Relaxed structures from a DFT study of In on Al's site near the interface of amorphous Al2O3 on amorphous InGaZn4O7

They can include metastable forms and reference structures, such as a clean host or a free molecule. Learned potentials proposed many of the starting structures, and made any amorphous part.

A periodic cell (Al51Ga11In12O155Zn44), relaxed in HSE06:
273
Lattice="11 0 0 0 11 0 0 0 25.5228" pbc="T T T"
Zn 0.52 1.314 0.128
Zn 3.558 4.365 0.064
O 5.507 3.854 0.18
O 8.536 7.731 0.184
Zn 5.061 8.612 0.345
Al 10.655 4.583 0.387
Zn 2.216 6.937 0.367
Ga 6.608 0.457 0.497
Zn 10.485 7.848 0.513
O 6.956 9.687 0.564
In 7.543 5.798 0.669
O 3.169 8.811 0.758
Zn 8.605 2.244 1.409
O 2.977 5.587 1.44
O 5.978 7.183 1.406
O 3.933 1.794 1.657
O 10.427 1.52 1.809
O 6.845 1.326 2.095
O 7.771 3.931 2.064
O 0.851 7.565 2.134
In 7.72 8.425 2.109
O 10.827 4.477 2.172
In 5.712 3.166 2.257
Zn 4.445 6.506 2.381
Zn 1.354 5.678 2.599
O 8.602 6.553 2.551
Zn 2.351 8.881 2.611
Zn 10.738 10.86 2.786
O 9.525 9.339 2.93
Ga 3.045 0.938 3.04
O 1.684 10.672 2.954
Zn 0.324 2.753 3.151
O 4.873 4.856 3.298
In 8.943 4.795 3.629
Zn 10.486 7.702 3.582
O 3.784 7.902 3.62
O 6.944 9.57 3.626
O 2.179 2.437 3.784
O 4.391 10.998 3.848
Zn 6.296 0.624 3.851
O 5.524 2.527 4.356
Zn 5.269 8.942 4.432
O 1.968 5.448 4.46
In 3.447 3.84 4.633
Ga 8.632 10.003 4.568
O 10.211 3.354 4.707
O 10.271 0.147 4.77
Zn 5.76 5.705 4.818
O 0.912 8.369 4.891
O 9.965 6.271 5.015
Zn 2.598 7.309 5.082
O 7.673 0.422 5.334
O 7.582 5.002 5.274
Zn 0.944 10.297 5.33
O 6.345 7.354 5.55
Zn 4.26 0.47 5.728
In 0.391 4.81 5.737
O 8.934 8.601 5.721
Zn 9.433 1.568 5.902
Ga 8.121 6.85 5.886
O 4.647 4.633 6.08
O 2.411 0.227 6.215
In 6.448 3.216 6.175
O 5.104 9.744 6.195
In 10.718 7.909 6.621
O 1.825 3.591 6.683
O 3.252 7.743 6.844
Zn 6.645 10.817 6.903
O 5.377 1.462 7.015
Zn 1.544 1.676 7.046
O 8.189 2.445 7.134
Zn 5.334 8.131 7.216
O 0.579 6.149 7.42
O 0.714 9.5 7.44
Zn 2.782 9.593 7.459
O 10.718 1.488 7.585
O 8.767 6.941 7.707
Zn 4.705 5.126 7.964
O 6.274 4.055 8.182
Zn 2.345 6.792 8.23
Zn 9.71 2.867 8.531
Ga 1.989 3.856 8.535
O 5.621 6.77 8.53
O 6.793 9.676 8.45
Zn 4.254 1.2 8.58
Zn 0.054 10.855 8.649
Zn 7.012 2.38 8.798
Zn 7.324 5.641 8.838
O 2.586 2.148 8.912
O 3.851 10.322 8.919
Zn 10.278 5.727 8.969
O 3.14 5.143 9.116
In 8.354 8.54 9.134
O 8.814 4.485 9.322
O 0.423 4.028 9.439
O 9.531 10.149 9.7
O 2.367 7.786 9.826
O 5.703 1.427 9.934
O 8.582 2.066 10.068
Zn 5.736 10.272 10.093
O 1.198 10.997 10.248
O 10.474 7.158 10.252
O 7.561 7.114 10.401
Zn 5.547 7.312 10.386
In 2.875 9.646 10.694
Ga 8.599 0.402 10.829
In 2.168 1.72 10.99
Ga 1.115 7.3 11.045
Ga 8.453 3.703 11.098
Zn 3.497 5.138 11.233
O 4.788 8.878 11.233
O 6.634 3.934 11.323
Ga 5.442 2.505 11.39
Zn 0.435 4.44 11.399
Zn 10.814 10.004 11.403
O 7.211 10.414 11.371
O 3.741 3.218 11.521
Zn 9.01 7 11.719
O 3.501 0.346 11.83
O 9.619 4.97 11.831
O 4.967 6.188 11.935
O 1.736 5.819 12.041
O 1.233 8.84 12.033
O 9.838 0.474 12.163
O 0.766 2.7 12.169
O 9.453 8.694 12.634
Zn 6.514 5.356 12.739
O 8.478 2.656 12.862
Zn 4.761 7.897 12.981
Zn 7.786 9.615 13.029
O 5.664 1.67 13.129
Ga 10.211 2.022 13.13
Al 4.145 0.581 13.426
O 8.027 6.31 13.596
Zn 0.061 8.61 13.689
Zn 9.681 5.346 13.786
O 3.047 7.596 13.9
Zn 4.342 3.328 14.008
Al 2.048 6.136 14.034
Ga 7.147 2.476 14.109
Zn 1.598 2.737 14.138
O 6.363 8.378 14.097
O 2.761 4.498 14.214
O 0.261 6.702 14.243
O 3.225 1.73 14.275
O 6.239 4.135 14.284
O 0.217 1.299 14.431
O 10.506 3.773 14.375
O 4.257 10.042 14.358
O 7.27 10.663 14.609
O 1.27 9.667 14.823
Al 7.581 7.368 14.974
Al 2.89 8.976 14.976
Al 5.832 9.814 15.258
Al 0.402 0.032 15.548
O 7.818 1.922 15.764
O 9.049 7.871 15.844
Al 8.167 0.217 15.985
Al 5.927 4.83 16.016
O 4.369 5.753 16.015
O 1.876 6.078 16.002
O 9.758 10.46 15.968
O 4.686 3.331 16.074
Al 10.755 3.829 16.084
Al 3.011 4.487 16.119
Al 0.233 6.752 16.068
O 1.492 3.351 16.199
O 6.818 6.426 16.221
O 5.416 0.216 16.534
O 10.136 5.469 16.598
O 3.182 8.489 16.636
O 6.371 8.927 16.702
O 7.458 4.206 16.903
O 0.991 0.562 17.031
Al 4.943 1.862 17.008
Al 9.742 8.998 16.973
O 0.344 8.23 17.068
O 9.894 2.899 17.231
Al 1.644 2.069 17.419
Al 3.486 6.527 17.406
Al 8.003 2.6 17.513
Al 8.568 5.408 17.537
O 7.797 -0.001 17.719
O 3.343 1.722 17.689
Al 6.399 7.478 17.793
O 3.088 4.739 17.914
Al 1.913 8.7 17.869
Al 6.135 10.282 17.982
O 6.207 2.437 18.169
O 4.995 6.589 18.449
O 7.746 6.587 18.575
O 2.373 7.204 18.634
O 9.491 9.406 18.683
O 1.138 2.915 18.886
O 2.061 10.027 18.969
O 8.819 1.899 19.061
Al 10.229 3.064 19.087
O 9.161 4.558 19.08
O 5.951 8.841 19.068
Al 8.958 0.135 19.249
O 5.332 0.259 19.311
In 3.326 0.616 19.384
Al 2.515 4.174 19.453
Al 5.737 3.053 19.735
O 3.886 2.953 20.089
O 6.425 4.665 20.059
O 1.14 5.246 20.076
Al 8.16 5.584 20.149
Al 5.182 5.922 20.069
Al 9.961 8.468 20.083
O 10.585 0.194 20.322
Al 1.976 6.948 20.34
O 0.679 8.351 20.277
O 9.296 6.954 20.466
Al 1.084 10.106 20.53
O 3.588 5.469 20.628
Al 5.027 8.627 20.559
O 7.798 10.798 20.575
Al 6.175 0.356 20.926
O 10.58 2.977 20.918
O 2.151 0.478 21.012
O 3.306 8.27 20.98
O 5.876 2.081 21.205
O 5.843 7.144 21.188
Al 0.602 4.303 21.436
O 5.234 10.009 21.612
Al 10.759 1.392 21.702
O 9.473 9.113 21.676
Al 4.194 2.611 21.9
O 8.38 5.489 22.026
O 2.213 3.694 22.077
O 1.835 6.567 22.137
Al 9.009 7.251 22.194
Al 8.445 10.472 22.23
Al 3.279 5.29 22.514
O 0.843 10.063 22.512
O 9.229 1.12 22.55
Al 2.975 8.011 22.745
Al 2.237 0.318 22.783
O 3.898 1.115 22.812
O 4.701 4.05 22.844
O 6.821 0.297 22.943
O 10.805 4.731 22.981
O 7.621 7.86 23.039
O 0.962 1.646 23.077
Al 5.961 7.173 23.082
O 4.205 6.774 23.161
O 10.41 7.421 23.291
O 7.548 3.352 23.424
Al 8.957 4.545 23.357
Al 5.017 10.522 23.356
Al 7.874 1.629 23.545
Al 10.564 9.23 23.462
O 3.24 9.769 23.469
Al 0.81 6.313 23.666
Al 1.598 3.285 23.822
O 8.929 9.915 23.915
Al 6.033 4.182 24.016
O 2.263 5.075 24.101
O 5.731 8.839 24.055
O 6.51 5.843 24.229
O 1.913 7.816 24.203
Al 7.667 8.845 24.553
O 2.992 2.733 24.776
Al 2.08 9.5 24.98
O 5.028 0.368 25.055
O 9.063 4.729 25.135
O 0.398 3.183 25.189
O 0.266 9.449 25.163
O 2.143 0.295 25.286
O 7.981 1.424 25.265
O 0.333 6.128 25.447
Al 3.598 1.313 25.51

A periodic cell (Al51Ga11In12O155Zn44, charge -1, net moment 1 μB), relaxed in HSE06:
273
Lattice="11 0 0 0 11 0 0 0 25.5228" pbc="T T T"
Zn 0.518 1.308 0.141
Zn 3.543 4.363 0.067
O 5.49 3.844 0.165
O 8.533 7.724 0.179
Zn 5.054 8.605 0.346
Al 10.647 4.575 0.385
Zn 2.184 6.956 0.403
Ga 6.597 0.447 0.497
Zn 10.473 7.839 0.534
O 6.954 9.678 0.562
In 7.533 5.783 0.676
O 3.164 8.826 0.747
Zn 8.594 2.232 1.414
O 2.968 5.586 1.435
O 5.963 7.179 1.397
O 3.921 1.78 1.619
O 10.415 1.503 1.793
O 7.749 3.921 2.047
O 6.832 1.319 2.089
O 0.858 7.555 2.127
In 7.712 8.412 2.117
O 10.819 4.468 2.166
In 5.693 3.16 2.26
Zn 4.439 6.497 2.388
O 8.571 6.528 2.531
Zn 1.352 5.653 2.615
Zn 2.356 8.887 2.618
O 1.687 10.684 2.846
Zn 10.743 10.85 2.796
O 9.525 9.319 2.939
Ga 3.041 0.938 3.018
Zn 0.315 2.739 3.151
O 4.86 4.847 3.303
In 8.928 4.78 3.623
Zn 10.509 7.703 3.593
O 3.779 7.903 3.617
O 6.945 9.568 3.629
Zn 6.301 0.621 3.849
O 2.174 2.429 3.77
O 4.386 10.99 3.827
O 5.515 2.511 4.36
Zn 5.255 8.958 4.428
O 1.954 5.45 4.475
Ga 8.636 9.998 4.58
O 10.189 3.333 4.701
In 3.429 3.833 4.666
O 10.277 0.142 4.768
Zn 5.759 5.709 4.813
O 0.924 8.387 4.891
O 9.948 6.291 5.007
Zn 2.597 7.3 5.087
O 7.678 0.428 5.329
O 7.577 4.995 5.272
Zn 0.92 10.304 5.404
O 6.353 7.362 5.54
Zn 4.273 0.51 5.7
In 0.371 4.798 5.754
O 8.929 8.626 5.773
Zn 9.437 1.595 5.876
Ga 8.131 6.85 5.88
O 4.663 4.641 6.088
O 2.429 0.241 6.211
In 6.456 3.225 6.174
O 5.088 9.759 6.198
In 10.732 7.915 6.625
O 1.864 3.597 6.683
O 3.269 7.744 6.845
Zn 6.646 10.826 6.897
O 5.386 1.472 7.02
Zn 1.554 1.691 7.037
O 8.192 2.441 7.139
Zn 5.344 8.123 7.194
O 0.593 6.163 7.433
O 0.741 9.514 7.438
Zn 2.839 9.611 7.431
O 10.73 1.491 7.581
O 8.752 6.913 7.712
Zn 4.716 5.133 7.967
O 6.284 4.058 8.197
Zn 2.357 6.803 8.236
Zn 9.712 2.877 8.511
Ga 2.005 3.865 8.538
O 5.63 6.781 8.531
O 6.797 9.697 8.454
Zn 4.259 1.21 8.576
Zn 0.063 10.863 8.647
Zn 7.016 2.372 8.792
Zn 7.341 5.646 8.82
O 2.602 2.161 8.938
O 3.865 10.332 8.93
Zn 10.294 5.725 8.961
O 3.158 5.147 9.138
In 8.355 8.54 9.098
O 8.827 4.488 9.333
O 0.444 4.031 9.454
O 9.539 10.142 9.704
O 2.398 7.778 9.847
O 5.705 1.434 9.941
O 8.593 2.065 10.07
Zn 5.743 10.278 10.091
O 10.498 7.144 10.265
O 1.203 10.997 10.255
O 7.572 7.132 10.404
Zn 5.561 7.323 10.384
In 2.882 9.652 10.691
Ga 8.607 0.399 10.823
In 2.173 1.726 10.994
Ga 8.466 3.705 11.091
Ga 1.136 7.294 11.054
Zn 3.513 5.144 11.219
O 4.797 8.886 11.242
O 6.649 3.93 11.341
Ga 5.457 2.504 11.398
Zn 0.444 4.444 11.401
Zn 10.819 9.992 11.392
O 7.208 10.437 11.385
O 3.763 3.228 11.582
Zn 9.025 7.004 11.704
O 3.497 0.35 11.843
O 9.626 4.97 11.842
O 4.979 6.192 11.939
O 1.239 8.839 12.04
O 1.751 5.818 12.065
O 9.843 0.463 12.166
O 0.771 2.7 12.181
O 9.455 8.688 12.646
Zn 6.527 5.361 12.737
O 8.489 2.656 12.875
Zn 4.763 7.898 12.976
Zn 7.791 9.616 13.024
O 5.67 1.665 13.142
Ga 10.216 2.011 13.124
Al 4.145 0.587 13.435
O 8.031 6.309 13.609
Zn 0.07 8.611 13.687
Zn 9.686 5.35 13.788
O 3.055 7.596 13.911
Zn 4.334 3.335 13.968
Al 2.054 6.136 14.031
Ga 7.151 2.478 14.111
Zn 1.597 2.741 14.142
O 6.362 8.376 14.102
O 2.762 4.5 14.231
O 3.226 1.732 14.291
O 6.239 4.136 14.284
O 0.272 6.708 14.261
O 0.211 1.307 14.444
O 10.524 3.789 14.384
O 4.258 10.046 14.364
O 7.277 10.654 14.616
O 1.275 9.672 14.825
Al 7.58 7.369 14.977
Al 2.893 8.981 14.979
Al 5.834 9.811 15.256
Al 0.405 0.034 15.551
O 7.819 1.918 15.77
O 9.035 7.879 15.86
Al 8.169 0.214 15.988
Al 5.928 4.826 16.009
O 4.376 5.753 16.02
O 1.891 6.081 16.022
O 9.762 10.464 15.975
O 4.686 3.33 16.071
Al 10.763 3.838 16.091
Al 3.027 4.475 16.122
Al 0.25 6.751 16.081
O 1.498 3.35 16.21
O 6.826 6.422 16.229
O 5.42 0.218 16.534
O 10.142 5.478 16.61
O 3.181 8.5 16.641
O 6.351 8.922 16.704
O 7.46 4.204 16.897
O 0.996 0.559 17.036
Al 4.943 1.862 17.005
Al 9.744 9.001 16.976
O 0.347 8.235 17.071
O 9.898 2.902 17.23
Al 1.649 2.066 17.425
Al 3.474 6.522 17.402
Al 8.005 2.604 17.511
Al 8.558 5.419 17.528
O 3.347 1.715 17.697
O 7.799 10.983 17.72
Al 6.391 7.477 17.794
O 3.095 4.731 17.92
Al 1.915 8.708 17.874
Al 6.131 10.28 17.982
O 6.209 2.436 18.167
O 4.985 6.594 18.451
O 7.737 6.587 18.581
O 2.365 7.204 18.631
O 9.5 9.405 18.687
O 1.139 2.909 18.892
O 2.061 10.031 18.98
O 8.821 1.892 19.051
Al 10.227 3.065 19.082
O 9.15 4.555 19.071
O 5.955 8.839 19.071
Al 8.961 0.13 19.249
O 5.334 0.258 19.312
In 3.328 0.618 19.401
Al 2.517 4.172 19.461
Al 5.734 3.045 19.736
O 3.885 2.941 20.091
O 6.42 4.658 20.053
O 1.134 5.247 20.067
Al 8.158 5.582 20.146
Al 5.178 5.915 20.065
Al 9.967 8.465 20.086
O 10.591 0.197 20.326
Al 1.976 6.946 20.338
O 0.684 8.353 20.285
O 9.305 6.947 20.46
O 3.584 5.46 20.619
Al 5.028 8.616 20.556
Al 1.089 10.107 20.55
O 7.801 10.795 20.572
Al 6.178 0.348 20.93
O 10.565 2.985 20.909
O 2.169 0.46 21.039
O 3.31 8.254 20.973
O 5.875 2.073 21.205
O 5.846 7.135 21.183
Al 0.594 4.307 21.429
O 5.234 9.999 21.606
Al 10.746 1.403 21.698
O 9.469 9.109 21.67
Al 4.193 2.599 21.904
O 8.377 5.486 22.018
O 2.207 3.696 22.059
O 1.833 6.562 22.131
Al 9.011 7.247 22.189
Al 8.445 10.466 22.23
O 9.219 1.119 22.545
Al 3.273 5.28 22.51
O 0.835 10.063 22.53
Al 2.979 7.997 22.742
Al 2.223 0.323 22.827
O 3.899 1.109 22.824
O 4.698 4.045 22.831
O 6.819 0.287 22.931
O 10.798 4.727 22.974
O 7.623 7.855 23.033
O 0.946 1.666 23.052
O 4.207 6.76 23.15
Al 5.964 7.163 23.08
O 10.412 7.416 23.282
O 7.539 3.347 23.412
Al 8.948 4.542 23.355
Al 5.013 10.501 23.352
Al 7.863 1.625 23.543
Al 10.562 9.222 23.475
O 3.249 9.742 23.452
Al 0.812 6.309 23.67
Al 1.582 3.29 23.812
O 8.927 9.908 23.913
Al 6.024 4.177 24.013
O 2.252 5.069 24.088
O 5.733 8.825 24.051
O 6.514 5.833 24.217
O 1.917 7.8 24.202
Al 7.665 8.835 24.556
O 2.986 2.739 24.753
O 5.024 0.348 25.043
Al 2.079 9.486 24.962
O 9.057 4.722 25.126
O 2.134 0.303 25.158
O 0.394 3.178 25.184
O 0.267 9.432 25.169
O 7.964 1.417 25.258
O 0.322 6.122 25.441
Al 3.598 1.311 25.468
